Relaxed surfaces of MnPd2 (Pnma)

Miller indices refer to the conventional cell with roughly a = 5.5 Å, b = 4.0 Å, c = 8.2 Å. A slab's termination, or an adsorbate's site, needn't be the most stable one. Unless it was free, the lattice is the bulk crystal's, which may come from another functional.

A (210) slab with S added as an adsorbate (Mn16Pd32S, net moment 0.2 μB), relaxed in r2SCAN with the first 24 atoms held:
49
Lattice="8.1435 0 0 0 9.6957 0 0 0 21.3174" pbc="T T F"
Pd 6.219 0.302 5.916
Pd 5.996 5.15 5.916
Pd 4.703 2.657 6.006
Mn 7.395 2.704 5.966
Pd 7.512 7.505 6.006
Mn 4.82 7.552 5.966
Pd 3.459 0.151 6.119
Pd 1.92 2.534 6.146
Pd 0.612 4.999 6.119
Pd 2.152 7.382 6.146
Mn 0.769 0.096 6.18
Mn 3.303 4.944 6.18
Pd 6.198 3.61 8.146
Pd 6.017 8.458 8.146
Mn 4.839 1.158 8.165
Pd 7.525 1.155 8.216
Pd 4.69 6.003 8.216
Mn 7.377 6.006 8.165
Mn 0.769 3.462 8.349
Mn 3.303 8.31 8.349
Pd 2.136 1.009 8.41
Pd 3.448 3.458 8.397
Pd 1.936 5.857 8.41
Pd 0.624 8.306 8.397
Pd 6.008 2.07 10.411
Pd 7.522 4.482 10.406
Pd 6.219 6.929 10.394
Mn 4.84 4.466 10.456
Pd 4.729 9.33 10.451
Mn 7.387 9.331 10.485
Pd 0.626 1.939 10.584
Mn 3.288 1.915 10.644
Pd 3.467 6.769 10.605
Pd 1.974 9.158 10.649
Pd 2.136 4.302 10.699
Mn 0.778 6.774 10.651
Mn 7.258 3.089 12.602
Mn 4.841 7.865 12.645
Pd 4.578 2.949 12.668
Pd 5.93 5.428 12.659
Pd 7.509 7.761 12.688
Mn 0.816 0.258 12.811
Pd 3.45 0.425 12.803
Pd 6.235 0.577 12.759
Pd 0.6 5.3 12.802
Mn 3.276 5.209 12.877
Pd 2.164 7.608 12.896
Pd 1.817 2.766 13.014
S 8.025 1.716 14.278

A (210) slab with S added as an adsorbate (Mn16Pd32S, net moment 0.1 μB), relaxed in r2SCAN with the first 24 atoms held:
49
Lattice="8.1435 0 0 0 9.6957 0 0 0 21.3174" pbc="T T F"
Pd 6.219 0.302 5.916
Pd 5.996 5.15 5.916
Pd 4.703 2.657 6.006
Mn 7.395 2.704 5.966
Pd 7.512 7.505 6.006
Mn 4.82 7.552 5.966
Pd 3.459 0.151 6.119
Pd 1.92 2.534 6.146
Pd 0.612 4.999 6.119
Pd 2.152 7.382 6.146
Mn 0.769 0.096 6.18
Mn 3.303 4.944 6.18
Pd 6.198 3.61 8.146
Pd 6.017 8.458 8.146
Mn 4.839 1.158 8.165
Pd 7.525 1.155 8.216
Pd 4.69 6.003 8.216
Mn 7.377 6.006 8.165
Mn 0.769 3.462 8.349
Mn 3.303 8.31 8.349
Pd 2.136 1.009 8.41
Pd 3.448 3.458 8.397
Pd 1.936 5.857 8.41
Pd 0.624 8.306 8.397
Pd 6.003 2.072 10.398
Pd 7.507 4.473 10.445
Pd 6.201 6.912 10.407
Pd 4.706 9.309 10.431
Mn 4.832 4.477 10.472
Mn 7.377 9.314 10.462
Pd 0.616 1.928 10.595
Mn 3.304 1.922 10.649
Pd 3.446 6.787 10.584
Pd 2.12 4.322 10.667
Mn 0.769 6.776 10.658
Pd 1.945 9.166 10.668
Mn 7.385 2.972 12.645
Pd 6.236 0.56 12.663
Pd 4.69 2.922 12.684
Pd 6.076 5.352 12.716
Pd 7.553 7.792 12.684
Mn 4.856 7.868 12.669
Pd 3.444 0.441 12.802
Pd 0.653 5.268 12.809
Mn 0.76 0.358 12.853
Pd 1.909 2.762 12.898
Mn 3.283 5.184 12.852
Pd 2.159 7.644 12.921
S 4.625 6.291 14.343
